Relaxed structures from a DFT study of a vacancy of B in free-standing monolayer h-BN

They can include metastable forms and reference structures, such as a clean host or a free molecule. Learned potentials proposed many of the starting structures, and made any amorphous part.

A slab (B80N81, charge +2, net moment 5 μB), relaxed in r2SCAN+rVV10:
161
Lattice="22.4948 0 0 -11.2474 19.4811 0 0 0 16" pbc="T T F"
N 0.006 1.553 7.946
B 2.51 0.011 7.968
B 5.01 0.003 7.977
B 7.504 0.001 7.989
B 9.999 0 7.999
B 12.495 0 8.003
B 14.992 -0.001 7.998
B 17.487 -0.001 7.986
B 19.986 0.011 7.971
N 2.515 1.444 7.959
N 5.006 1.444 7.972
N 7.502 1.444 7.986
N 9.999 1.443 7.997
N 12.497 1.442 7.999
N 14.994 1.442 7.991
N 17.491 1.443 7.975
N 19.984 1.449 7.958
B 1.267 2.17 7.952
B 3.767 2.172 7.965
B 6.259 2.168 7.98
B 8.753 2.166 7.994
B 11.248 2.165 8
B 13.744 2.164 7.995
B 16.239 2.165 7.982
B 18.734 2.171 7.965
B 21.23 2.166 7.951
N -1.253 3.617 7.952
N 1.258 3.619 7.954
N 3.756 3.612 7.967
N 6.253 3.609 7.985
N 8.751 3.608 7.999
N 11.249 3.607 8.004
N 13.747 3.607 7.998
N 16.245 3.608 7.982
N 18.742 3.612 7.964
B -2.503 4.337 7.96
B 0.001 4.335 7.955
B 2.508 4.339 7.965
B 5.008 4.335 7.981
B 7.504 4.33 7.998
B 10 4.329 8.008
B 12.497 4.329 8.006
B 14.993 4.33 7.994
B 17.491 4.334 7.976
N -2.501 5.776 7.969
N 0.001 5.775 7.966
N 2.503 5.777 7.976
N 5.002 5.775 7.993
N 7.501 5.772 8.01
N 9.999 5.772 8.019
N 12.498 5.771 8.017
N 14.997 5.772 8.002
N 17.495 5.774 7.984
B -3.752 6.497 7.982
B -1.252 6.498 7.973
B 1.253 6.498 7.977
B 3.753 6.498 7.992
B 6.252 6.496 8.009
B 8.751 6.493 8.023
B 11.249 6.492 8.025
B 13.746 6.493 8.016
B 16.245 6.496 7.999
N -3.75 7.938 7.995
N -1.25 7.938 7.988
N 1.251 7.938 7.993
N 3.751 7.938 8.007
N 6.25 7.937 8.025
N 8.749 7.935 8.037
N 11.248 7.935 8.038
N 13.747 7.935 8.028
N 16.246 7.937 8.011
B -5 8.659 8.008
B -2.5 8.661 7.997
B 0 8.66 7.997
B 2.501 8.66 8.007
B 5.001 8.659 8.023
B 7.5 8.657 8.038
B 9.999 8.655 8.044
B 12.498 8.656 8.039
B 14.997 8.657 8.025
N -4.999 10.101 8.018
N -2.5 10.102 8.009
N 0 10.101 8.011
N 2.499 10.102 8.021
N 4.999 10.101 8.036
N 7.498 10.099 8.049
N 12.498 10.098 8.047
N 14.997 10.099 8.033
B -6.248 10.821 8.028
B -3.75 10.823 8.017
B -1.251 10.824 8.014
B 1.25 10.823 8.021
B 3.749 10.822 8.033
B 6.249 10.82 8.046
B 13.747 10.817 8.041
N -6.248 12.264 8.029
N -3.75 12.266 8.022
N -1.251 12.266 8.022
N 1.249 12.266 8.029
N 3.748 12.265 8.04
N 6.247 12.263 8.049
N 13.748 12.261 8.041
B -7.497 12.982 8.032
B -5 12.986 8.024
B -2.501 12.988 8.021
B -0.001 12.988 8.026
B 2.499 12.986 8.035
B 4.997 12.985 8.044
B 7.496 12.981 8.049
B 9.997 12.976 8.049
B 12.499 12.976 8.042
N -7.498 14.427 8.022
N -5.001 14.431 8.018
N -2.501 14.431 8.02
N -0.001 14.43 8.026
N 2.499 14.43 8.033
N 4.998 14.428 8.039
N 7.496 14.424 8.041
N 9.997 14.422 8.037
N 12.499 14.423 8.03
B -6.249 15.148 8.014
B 6.246 15.146 8.033
B 8.743 15.139 8.031
B 11.249 15.132 8.026
B 13.749 15.14 8.018
B -3.75 15.152 8.015
B -1.251 15.152 8.02
B 1.248 15.152 8.026
B 3.747 15.15 8.032
N -8.749 16.589 8.001
N -6.252 16.597 8.001
N -3.751 16.596 8.006
N -1.251 16.595 8.013
N 1.248 16.594 8.019
N 3.747 16.594 8.021
N 6.246 16.592 8.018
N 8.742 16.581 8.011
N 11.254 16.58 8.006
B -7.495 17.314 7.992
B -4.996 17.318 7.997
B -2.499 17.317 8.005
B -0.001 17.316 8.013
B 2.497 17.315 8.016
B 4.994 17.315 8.013
B 7.493 17.312 8.005
B 10.001 17.298 7.997
B 12.492 17.3 7.993
N 9.906 18.698 7.972
N -9.983 18.75 7.973
N -7.495 18.763 7.977
N -4.996 18.76 7.987
N -2.498 18.76 7.998
N 0 18.759 8.005
N 2.498 18.758 8.006
N 4.994 18.758 7.999
N 7.488 18.757 7.986
N 9.998 10.098 8.053
B 8.748 10.818 8.053
B 11.249 10.816 8.052
N 8.747 12.261 8.054
N 11.248 12.261 8.051

A slab (B80N81, charge +2, net moment 3 μB), relaxed in r2SCAN+rVV10:
161
Lattice="22.4948 0 0 -11.2474 19.4811 0 0 0 16" pbc="T T F"
B 2.51 0.015 8.004
B 5.005 -0.001 8
B 7.501 -0.001 7.996
B 9.999 -0.001 7.992
B 12.498 0 7.99
B 14.996 0.002 7.992
B 17.494 0.007 7.998
B 19.994 0.034 8.005
N 2.507 1.447 8.003
N 5.002 1.442 8
N 7.499 1.442 7.996
N 9.997 1.442 7.993
N 12.495 1.443 7.991
N 14.992 1.445 7.992
N 17.485 1.45 7.997
N 19.97 1.464 8.003
N -0.023 1.597 8.007
B 1.268 2.165 8.004
B 3.756 2.168 8.001
B 6.252 2.164 7.998
B 8.748 2.164 7.995
B 11.246 2.164 7.992
B 13.742 2.166 7.991
B 16.237 2.169 7.993
B 18.725 2.179 7.999
B 21.202 2.185 8.004
N -1.263 3.635 8.001
N 1.247 3.62 8.001
N 3.75 3.61 8
N 6.248 3.607 7.998
N 8.746 3.606 7.995
N 11.245 3.607 7.992
N 13.742 3.608 7.99
N 16.239 3.612 7.992
N 18.734 3.62 7.997
B -0.005 4.341 8
B 2.502 4.335 8
B 5 4.331 7.998
B 7.498 4.329 7.996
B 9.996 4.328 7.993
B 12.493 4.329 7.991
B 14.99 4.332 7.99
B 17.484 4.338 7.993
B 19.98 4.347 7.997
N -2.506 5.785 7.994
N -0.002 5.781 7.997
N 2.499 5.776 7.997
N 4.998 5.773 7.997
N 7.497 5.771 7.995
N 9.995 5.77 7.993
N 12.494 5.771 7.99
N 14.992 5.774 7.989
N 17.49 5.779 7.991
B -3.756 6.502 7.992
B -1.254 6.502 7.994
B 1.25 6.5 7.996
B 3.75 6.497 7.996
B 6.248 6.494 7.995
B 8.746 6.492 7.993
B 11.245 6.492 7.991
B 13.743 6.493 7.989
B 16.24 6.498 7.989
N -3.751 7.943 7.989
N -1.251 7.943 7.992
N 1.25 7.941 7.993
N 3.749 7.939 7.994
N 6.248 7.936 7.994
N 8.746 7.934 7.993
N 11.245 7.934 7.991
N 13.745 7.935 7.989
N 16.244 7.939 7.988
B -5.001 8.661 7.988
B -2.501 8.663 7.99
B 0.001 8.663 7.991
B 2.5 8.662 7.992
B 4.999 8.66 7.993
B 7.497 8.657 7.993
B 9.996 8.655 7.991
B 12.495 8.655 7.99
B 14.995 8.657 7.988
N -4.998 10.102 7.988
N -2.498 10.104 7.988
N 0.002 10.104 7.989
N 2.501 10.104 7.99
N 4.999 10.102 7.991
N 7.497 10.099 7.992
N 9.996 10.096 7.991
N 12.497 10.096 7.99
N 14.997 10.098 7.988
B -6.248 10.819 7.988
B -3.748 10.823 7.988
B -1.248 10.825 7.988
B 1.252 10.826 7.989
B 3.751 10.825 7.99
B 6.249 10.823 7.991
B 8.747 10.818 7.992
B 11.246 10.816 7.991
B 13.748 10.816 7.99
N -6.244 12.261 7.99
N -3.746 12.265 7.988
N -1.247 12.267 7.988
N 1.252 12.268 7.988
N 3.751 12.268 7.989
N 6.25 12.266 7.991
N 8.747 12.26 7.993
N 11.248 12.256 7.993
N 13.75 12.257 7.992
B -7.494 12.977 7.992
B -4.995 12.984 7.99
B -2.497 12.987 7.988
B 0.003 12.989 7.988
B 2.502 12.989 7.988
B 5.001 12.989 7.99
B 7.5 12.986 7.993
B 9.997 12.976 7.994
B 12.499 12.972 7.994
N -7.49 14.418 7.995
N -4.994 14.426 7.992
N -2.496 14.43 7.989
N 0.003 14.431 7.988
N 2.503 14.432 7.988
N 5.002 14.432 7.991
N 7.501 14.43 7.995
N 9.998 14.417 7.998
N 12.502 14.413 7.997
B -6.243 15.144 7.995
B -3.745 15.15 7.991
B 8.753 15.146 7.998
B 11.25 15.126 8
B 13.755 15.129 7.998
B -1.246 15.152 7.989
B 1.253 15.153 7.988
B 3.753 15.154 7.99
B 6.252 15.154 7.993
N -8.731 16.569 8.001
N -6.242 16.588 7.997
N -3.745 16.593 7.993
N -1.247 16.595 7.99
N 1.253 16.596 7.989
N 3.753 16.597 7.99
N 6.253 16.597 7.995
N 8.751 16.593 8.002
N 11.253 16.562 8.003
B -7.49 17.306 8
B -4.993 17.313 7.996
B -2.496 17.315 7.992
B 0.003 17.317 7.99
B 2.502 17.318 7.99
B 5.002 17.318 7.993
B 7.503 17.319 8
B 10.027 17.298 8.006
B 12.494 17.269 8.004
N -9.875 18.663 8.007
N 9.902 18.704 8.012
N -7.489 18.751 8.001
N -4.995 18.756 7.997
N -2.498 18.758 7.993
N 0.001 18.759 7.991
N 2.501 18.76 7.99
N 5 18.762 7.994
N 7.498 18.763 8.002

A slab (B80N81, charge +1), relaxed in r2SCAN+rVV10:
161
Lattice="22.4948 0 0 -11.2474 19.4811 0 0 0 16" pbc="T T F"
N 0.017 1.53 7.7
N -9.916 18.731 7.702
B 2.487 0.026 7.945
N 19.99 1.442 7.938
B 1.266 2.142 7.945
B 21.24 2.134 7.859
B 18.74 2.167 7.946
N -1.244 3.598 7.883
N 18.745 3.604 7.918
B -0.001 4.324 7.918
B 17.494 4.33 7.934
B 19.993 4.321 7.905
N -2.496 5.764 7.919
N 0 5.765 7.932
N 17.497 5.77 7.926
B -3.749 6.49 7.919
B -1.25 6.49 7.926
B 1.251 6.49 7.946
B 16.246 6.494 7.938
N -3.748 7.933 7.922
N -1.25 7.932 7.927
N 1.25 7.932 7.944
N 16.247 7.936 7.935
B -4.999 8.657 7.928
B -2.5 8.656 7.925
B -0.001 8.656 7.935
B 14.997 8.658 7.94
N -4.999 10.101 7.927
N -2.5 10.099 7.927
N 0 10.098 7.937
N 12.497 10.102 7.949
N 14.996 10.102 7.934
B -6.249 10.823 7.927
B -3.75 10.822 7.925
B -1.251 10.821 7.932
B 1.249 10.821 7.946
B 13.747 10.822 7.936
N -6.251 12.268 7.92
N -3.751 12.266 7.926
N -1.251 12.265 7.935
N 1.249 12.265 7.949
N 13.745 12.267 7.923
B -7.501 12.989 7.916
B -5.001 12.988 7.923
B -2.501 12.987 7.932
B -0.002 12.986 7.944
B 12.497 12.984 7.931
N -7.504 14.437 7.915
N -5.003 14.433 7.924
N -2.502 14.431 7.936
N -0.001 14.431 7.949
N 12.494 14.431 7.915
B 11.246 15.145 7.943
B -6.252 15.153 7.922
B -3.752 15.152 7.933
B -1.252 15.152 7.945
B 13.738 15.154 7.902
N -8.753 16.604 7.88
N -6.255 16.599 7.929
N -3.753 16.597 7.942
N 11.243 16.59 7.937
B -7.503 17.318 7.916
B -5.001 17.319 7.944
B -2.501 17.318 7.95
B 12.468 17.326 7.858
B 4.999 0.008 7.965
B 7.498 0.002 7.964
B 9.997 0.001 7.969
B 12.497 0 7.977
B 14.997 0.001 7.998
B 17.496 0.004 8.013
B 20.011 0.013 8.049
N 5.004 1.446 7.997
N 7.5 1.444 7.977
N 9.999 1.443 7.974
N 12.498 1.443 7.978
N 14.997 1.443 7.99
N 17.496 1.443 7.988
N 2.514 1.452 8.033
B 3.762 2.172 8.019
B 6.255 2.169 7.993
B 8.751 2.166 7.976
B 11.248 2.165 7.976
B 13.746 2.165 7.981
B 16.243 2.166 7.977
N 1.248 3.604 7.965
N 3.754 3.61 7.997
N 6.252 3.61 7.998
N 8.75 3.608 7.981
N 11.249 3.608 7.975
N 13.748 3.607 7.971
N 16.247 3.607 7.956
B 2.507 4.326 7.966
B 5.006 4.333 7.993
B 7.502 4.331 7.987
B 10 4.33 7.977
B 12.498 4.33 7.97
B 14.995 4.33 7.96
N 2.499 5.767 7.954
N 5.001 5.773 7.978
N 7.5 5.773 7.981
N 10 5.773 7.975
N 12.498 5.772 7.965
N 14.997 5.772 7.951
B 3.751 6.492 7.965
B 6.252 6.495 7.976
B 8.75 6.494 7.977
B 11.249 6.494 7.968
B 13.747 6.494 7.956
N 3.749 7.934 7.961
N 6.25 7.937 7.973
N 8.749 7.937 7.974
N 11.248 7.937 7.965
N 13.748 7.937 7.95
B 2.5 8.656 7.951
B 4.999 8.657 7.969
B 7.499 8.658 7.975
B 9.999 8.658 7.969
B 12.498 8.658 7.955
N 2.499 10.099 7.952
N 4.999 10.101 7.969
N 7.499 10.102 7.977
N 9.998 10.102 7.969
B 3.749 10.822 7.964
B 6.249 10.822 7.976
B 8.748 10.821 7.979
B 11.248 10.82 7.958
N 3.749 12.265 7.969
N 6.249 12.267 7.987
N 8.748 12.266 7.988
N 11.247 12.266 7.953
B 2.499 12.986 7.962
B 4.998 12.986 7.983
B 7.499 12.986 7.997
B 9.998 12.982 7.975
N 2.5 14.431 7.968
N 5.001 14.431 7.99
N 7.5 14.433 8.007
N 9.997 14.43 7.985
B 6.249 15.15 8.002
B 8.752 15.149 8.012
B 1.248 15.152 7.961
B 3.749 15.151 7.983
N -1.252 16.596 7.951
N 1.25 16.595 7.969
N 3.751 16.596 7.99
N 6.251 16.596 8.012
N 8.748 16.599 8.025
B -0.001 17.316 7.963
B 2.498 17.316 7.984
B 4.998 17.318 8.002
B 7.498 17.316 8.032
B 10.017 17.322 8.048
N -7.503 18.76 7.964
N -5.004 18.761 7.953
N -2.502 18.76 7.96
N 0 18.76 7.969
N 2.501 18.759 7.988
N 5.003 18.759 8.008
N 7.503 18.757 8.026
N 9.925 18.716 8.3

A slab (B80N81, charge +1, net moment 2 μB), relaxed in r2SCAN+rVV10:
161
Lattice="22.4948 0 0 -11.2474 19.4811 0 0 0 16" pbc="T T F"
N 16.247 3.607 7.95
B 2.5 0.034 7.989
B 5.001 0.008 7.978
B 7.499 0.001 7.969
B 9.997 0 7.961
B 12.496 0 7.958
B 14.995 -0.002 7.962
B 17.49 -0.001 7.975
B 19.987 0.016 8.001
N 5.009 1.449 7.98
N 7.503 1.445 7.969
N 10 1.443 7.961
N 12.498 1.442 7.955
N 14.996 1.442 7.955
N 17.494 1.442 7.961
N 19.988 1.447 7.977
N 2.524 1.464 7.997
N 0.022 1.596 8.045
B 1.291 2.186 8.01
B 3.77 2.179 7.989
B 6.257 2.169 7.976
B 8.752 2.166 7.966
B 11.25 2.164 7.958
B 13.746 2.163 7.953
B 16.244 2.165 7.954
B 18.74 2.167 7.962
B 21.227 2.163 7.995
N -1.247 3.619 7.982
N 1.264 3.635 7.998
N 3.761 3.62 7.989
N 6.256 3.612 7.978
N 8.753 3.608 7.969
N 11.25 3.607 7.96
N 13.748 3.606 7.952
N 18.745 3.61 7.957
B -2.502 4.335 7.966
B 0.006 4.34 7.986
B 2.514 4.346 7.991
B 5.01 4.339 7.984
B 7.506 4.331 7.975
B 10.001 4.328 7.966
B 12.499 4.329 7.958
B 14.998 4.328 7.951
B 17.494 4.33 7.952
N -2.498 5.776 7.961
N 0.003 5.781 7.976
N 2.506 5.785 7.984
N 5.005 5.779 7.983
N 7.503 5.774 7.979
N 10.001 5.771 7.972
N 12.5 5.771 7.962
N 14.998 5.771 7.954
N 17.497 5.773 7.952
B -3.748 6.496 7.956
B -1.25 6.499 7.966
B 1.254 6.503 7.978
B 3.757 6.502 7.983
B 6.254 6.497 7.983
B 8.752 6.494 7.979
B 11.251 6.491 7.97
B 13.748 6.492 7.961
B 16.247 6.495 7.954
N -3.749 7.938 7.957
N -1.25 7.941 7.964
N 1.251 7.943 7.974
N 3.752 7.943 7.982
N 6.251 7.939 7.986
N 8.75 7.935 7.985
N 11.25 7.934 7.978
N 13.749 7.934 7.967
N 16.247 7.936 7.958
B -5 8.659 7.959
B -2.5 8.662 7.96
B 0.001 8.662 7.968
B 2.5 8.662 7.978
B 5.001 8.661 7.986
B 7.501 8.656 7.989
B 9.999 8.654 7.986
B 12.499 8.656 7.977
B 14.998 8.656 7.966
N -4.999 10.102 7.963
N -2.501 10.104 7.962
N -0.001 10.104 7.968
N 2.498 10.104 7.978
N 4.998 10.102 7.988
N 7.498 10.098 7.995
N 9.998 10.096 7.995
N 12.499 10.097 7.985
N 14.998 10.099 7.972
B -6.249 10.824 7.97
B -3.75 10.824 7.963
B -1.252 10.825 7.965
B 1.249 10.826 7.973
B 3.749 10.823 7.984
B 6.247 10.819 7.994
B 8.747 10.817 7.999
B 11.249 10.815 7.994
B 13.747 10.818 7.982
N -6.25 12.266 7.974
N -3.751 12.268 7.966
N -1.252 12.268 7.965
N 1.247 12.267 7.972
N 3.746 12.265 7.985
N 6.245 12.261 7.998
N 8.745 12.257 8.006
N 11.247 12.257 8.002
N 13.748 12.261 7.988
B -7.499 12.985 7.983
B -5.002 12.988 7.971
B -2.502 12.99 7.966
B -0.002 12.988 7.968
B 2.496 12.987 7.978
B 4.995 12.985 7.992
B 7.495 12.977 8.005
B 9.994 12.972 8.009
B 12.497 12.977 7.997
N -7.501 14.43 7.985
N -5.002 14.432 7.973
N -2.502 14.432 7.966
N -0.003 14.431 7.967
N 2.496 14.43 7.976
N 4.994 14.426 7.991
N 7.49 14.418 8.008
N 9.993 14.413 8.015
N 12.497 14.418 8.001
B 3.746 15.149 7.981
B 6.242 15.144 7.999
B 8.74 15.131 8.015
B 11.245 15.126 8.011
B 13.741 15.146 7.992
B -6.252 15.154 7.979
B -3.751 15.153 7.969
B -1.253 15.153 7.965
B 1.247 15.153 7.97
N -8.751 16.593 7.991
N -6.253 16.597 7.979
N -3.752 16.597 7.969
N -1.252 16.596 7.964
N 1.247 16.595 7.966
N 3.745 16.593 7.976
N 6.242 16.588 7.994
N 8.731 16.569 8.018
N 11.242 16.563 8.014
B -7.502 17.319 7.984
B -5.003 17.318 7.973
B -2.502 17.318 7.965
B -0.002 17.316 7.963
B 2.496 17.315 7.967
B 4.994 17.314 7.981
B 7.492 17.305 8.003
B 9.999 17.27 8.025
B 12.468 17.299 7.998
N -9.903 18.705 7.97
N -7.498 18.763 7.983
N -5 18.762 7.973
N -2.5 18.76 7.964
N -0.001 18.759 7.96
N 2.498 18.758 7.961
N 4.996 18.756 7.971
N 7.49 18.751 7.993
N 9.876 18.664 8.05

A slab (B80N81, net moment 1 μB), relaxed in r2SCAN+rVV10:
161
Lattice="22.4948 0 0 -11.2474 19.4811 0 0 0 16" pbc="T T F"
N 0.023 1.593 7.748
B 1.284 2.183 7.902
B 21.234 2.16 7.904
N -1.246 3.618 7.908
N 1.263 3.634 7.918
B -2.5 4.332 7.928
B 0.005 4.34 7.912
B 2.513 4.345 7.948
N -2.498 5.775 7.931
N 0.002 5.781 7.928
N 17.498 5.772 7.948
B -3.748 6.495 7.94
B -1.249 6.499 7.931
B 1.252 6.502 7.941
N -3.749 7.938 7.941
N -1.25 7.941 7.938
N 1.25 7.943 7.947
N 16.248 7.936 7.949
B -4.999 8.659 7.945
B -2.5 8.661 7.942
B 0 8.662 7.945
N -4.999 10.102 7.947
N -2.501 10.104 7.948
N 14.998 10.099 7.949
B -6.249 10.823 7.949
B -3.751 10.825 7.95
B 2.498 0.034 8.004
B 4.999 0.007 8.006
B 7.498 0.002 8.003
B 9.997 0 8.004
B 12.497 -0.001 8.01
B 14.996 -0.002 8.025
N 5.007 1.45 8.009
N 7.502 1.445 8.005
N 10 1.443 8.003
N 12.499 1.442 8.006
N 14.998 1.441 8.015
N 17.497 1.442 8.025
N 19.995 1.443 7.992
N 2.519 1.464 7.986
B 3.765 2.18 7.994
B 6.256 2.169 8.004
B 8.752 2.166 8.002
B 11.25 2.164 8.001
B 13.748 2.163 8.003
B 16.247 2.163 8.007
B 18.745 2.165 7.989
N 3.76 3.62 7.974
N 6.255 3.612 7.995
N 8.752 3.608 7.995
N 11.251 3.607 7.992
N 13.749 3.606 7.989
N 16.248 3.606 7.982
N 18.747 3.607 7.951
B 5.008 4.338 7.981
B 7.504 4.332 7.99
B 10.002 4.329 7.989
B 12.5 4.328 7.984
B 14.999 4.328 7.978
B 17.497 4.329 7.96
N 2.505 5.785 7.951
N 5.004 5.779 7.972
N 7.503 5.774 7.98
N 10.001 5.771 7.978
N 12.5 5.77 7.973
N 14.999 5.77 7.964
B 3.755 6.502 7.962
B 6.254 6.497 7.974
B 8.752 6.493 7.976
B 11.251 6.492 7.971
B 13.749 6.492 7.964
B 16.248 6.493 7.953
N 3.751 7.943 7.962
N 6.251 7.939 7.97
N 8.75 7.935 7.97
N 11.25 7.934 7.964
N 13.749 7.934 7.956
B 2.5 8.663 7.957
B 5.001 8.661 7.968
B 7.5 8.657 7.971
B 10 8.655 7.967
B 12.499 8.655 7.958
B 14.998 8.656 7.951
N -0.002 10.105 7.954
N 2.498 10.104 7.964
N 4.998 10.102 7.973
N 7.498 10.098 7.975
N 9.998 10.096 7.968
N 12.498 10.097 7.956
B -1.252 10.825 7.954
B 1.248 10.825 7.963
B 3.748 10.823 7.974
B 6.247 10.82 7.98
B 8.747 10.816 7.977
B 11.248 10.816 7.964
B 13.748 10.819 7.953
N -6.25 12.266 7.952
N -3.752 12.268 7.956
N -1.253 12.268 7.963
N 1.247 12.268 7.973
N 3.746 12.265 7.985
N 6.244 12.261 7.993
N 8.745 12.257 7.99
N 11.247 12.257 7.97
N 13.747 12.261 7.955
B -5.001 12.989 7.957
B -2.502 12.989 7.963
B -0.003 12.989 7.973
B 2.496 12.988 7.986
B 4.995 12.984 7.999
B 7.494 12.978 8.003
B 9.995 12.975 7.989
B 12.496 12.978 7.965
B 14.995 12.986 7.956
N -7.501 14.431 7.964
N -5.002 14.432 7.965
N -2.503 14.432 7.973
N -0.003 14.432 7.983
N 2.496 14.43 7.998
N 4.994 14.427 8.016
N 7.49 14.419 8.026
N 9.992 14.414 8.011
N 12.495 14.42 7.972
B 3.745 15.15 8.014
B 6.243 15.145 8.033
B 8.741 15.132 8.04
B 11.243 15.13 7.998
B 13.741 15.147 7.976
B -6.252 15.154 7.97
B -3.753 15.154 7.974
B -1.253 15.153 7.983
B 1.246 15.152 7.996
N -8.752 16.593 7.991
N -6.253 16.597 7.982
N -3.753 16.597 7.985
N -1.253 16.596 7.992
N 1.247 16.595 8.004
N 3.745 16.593 8.025
N 11.239 16.566 8.021
B -7.504 17.32 7.993
B -5.003 17.318 7.989
B -2.502 17.318 7.993
B -0.002 17.317 8.001
B 2.497 17.315 8.016
B 4.995 17.313 8.041
B 12.467 17.299 8.01
N -9.904 18.704 8.022
N -7.499 18.763 8.004
N -5.001 18.762 8.001
N -2.501 18.761 8.001
N -0.001 18.759 8.006
N 2.498 18.758 8.018
N 4.997 18.756 8.042
B 17.493 -0.002 8.051
B 19.993 0.012 8.089
N 6.242 16.588 8.053
N 8.732 16.57 8.08
B 7.491 17.307 8.078
B 9.998 17.277 8.102
N 7.491 18.751 8.081
N 9.878 18.665 8.252

A slab (B80N81, net moment 3 μB), relaxed in r2SCAN+rVV10:
161
Lattice="22.4948 0 0 -11.2474 19.4811 0 0 0 16" pbc="T T F"
N 0 1.607 7.619
N 0 5.777 7.741
B -1.251 6.497 7.744
B 1.251 6.497 7.744
N -1.25 7.939 7.742
N 1.25 7.939 7.743
B 0 8.659 7.746
B 1.276 2.17 7.805
B 11.247 2.166 7.85
B 21.219 2.17 7.806
N -1.258 3.623 7.773
N 1.258 3.623 7.772
N 3.755 3.609 7.818
N 6.253 3.609 7.843
N 8.75 3.609 7.842
N 11.247 3.608 7.839
N 13.745 3.609 7.844
N 16.242 3.609 7.847
N 18.739 3.609 7.82
B 0 4.335 7.753
B 2.509 4.336 7.78
B 5.004 4.331 7.815
B 7.501 4.331 7.832
B 9.999 4.33 7.835
B 12.496 4.33 7.836
B 14.994 4.331 7.835
B 17.491 4.331 7.817
B 19.986 4.336 7.781
N -2.503 5.778 7.758
N 2.503 5.778 7.758
N 5.002 5.774 7.789
N 7.5 5.773 7.815
N 9.998 5.773 7.827
N 12.496 5.773 7.827
N 14.995 5.773 7.816
N 17.493 5.774 7.79
B -3.753 6.497 7.769
B 3.753 6.497 7.77
B 6.251 6.495 7.8
B 8.749 6.495 7.821
B 11.247 6.495 7.827
B 13.746 6.495 7.821
B 16.244 6.495 7.8
N -3.751 7.939 7.766
N 3.751 7.939 7.768
N 6.25 7.938 7.8
N 8.749 7.937 7.822
N 11.247 7.937 7.83
N 13.746 7.937 7.822
N 16.245 7.938 7.798
B -5 8.659 7.787
B -2.5 8.659 7.758
B 2.5 8.659 7.76
B 5 8.659 7.79
B 7.499 8.659 7.818
B 9.998 8.659 7.833
B 12.497 8.659 7.832
B 14.996 8.659 7.816
N -4.999 10.101 7.801
N -2.5 10.102 7.771
N 0 10.102 7.761
N 2.5 10.102 7.776
N 4.999 10.101 7.806
N 7.498 10.101 7.835
N 9.998 10.101 7.847
N 12.497 10.101 7.847
N 14.997 10.101 7.831
B -6.248 10.822 7.829
B -3.749 10.822 7.797
B -1.25 10.823 7.775
B 1.25 10.823 7.778
B 3.749 10.822 7.803
B 6.248 10.822 7.835
N -3.748 12.265 7.821
N -1.249 12.265 7.797
N 1.249 12.265 7.801
N 3.748 12.265 7.83
B -2.498 12.986 7.82
B 0 12.986 7.809
B 2.498 12.986 7.828
N -2.498 14.429 7.844
N 0 14.429 7.831
B -1.249 15.151 7.843
B 1.249 15.151 7.848
B 7.505 0.001 7.901
B 10 0 7.864
B 12.495 0 7.867
B 14.989 0.001 7.908
N 2.51 1.445 7.934
N 5.007 1.445 7.931
N 7.503 1.444 7.884
N 9.999 1.443 7.856
N 12.496 1.443 7.859
N 14.992 1.444 7.89
N 17.488 1.445 7.937
N 19.985 1.445 7.937
B 3.758 2.167 7.894
B 6.255 2.167 7.886
B 8.751 2.166 7.859
B 13.744 2.166 7.863
B 16.24 2.167 7.891
B 18.737 2.167 7.897
B 8.748 10.822 7.855
B 11.247 10.822 7.858
B 13.747 10.822 7.853
N -6.246 12.264 7.857
N 6.246 12.263 7.864
N 8.747 12.265 7.884
N 11.247 12.265 7.884
N 13.748 12.264 7.882
B -7.496 12.983 7.891
B -4.997 12.985 7.855
B 4.997 12.985 7.865
B 7.496 12.983 7.896
B 9.997 12.985 7.905
B 12.498 12.985 7.904
N -7.492 14.424 7.936
N -4.995 14.427 7.888
N 2.498 14.429 7.853
N 4.995 14.427 7.899
N 7.492 14.424 7.942
B -6.243 15.148 7.933
B -3.746 15.15 7.877
B 3.746 15.15 7.887
B 6.243 15.147 7.942
N -3.744 16.593 7.896
N -1.248 16.594 7.857
N 1.248 16.594 7.862
N 3.744 16.593 7.907
B -4.991 17.315 7.937
B -2.496 17.316 7.877
B 0 17.316 7.859
B 2.496 17.316 7.885
B 4.991 17.315 7.947
N -4.988 18.758 7.941
N -2.495 18.759 7.879
N 0 18.759 7.861
N 2.495 18.759 7.886
B 5.015 0.003 7.976
B 17.48 0.003 7.983
N 9.997 14.427 7.953
N 12.498 14.427 7.952
B -8.742 15.141 7.985
B 8.742 15.141 7.988
B 11.247 15.148 7.983
N -6.239 16.59 7.969
N 6.239 16.59 7.979
B -7.486 17.31 8.036
B 7.486 17.31 8.042
N -7.473 18.756 8.045
N 4.988 18.758 7.95
B 2.525 0.015 8.091
B 19.97 0.015 8.095
N -8.731 16.578 8.063
N 8.732 16.578 8.066
N 11.247 16.591 8.075
N 7.473 18.756 8.052
B 9.993 17.294 8.153
B 12.502 17.294 8.151
N -9.836 18.678 8.376
N 9.837 18.678 8.381
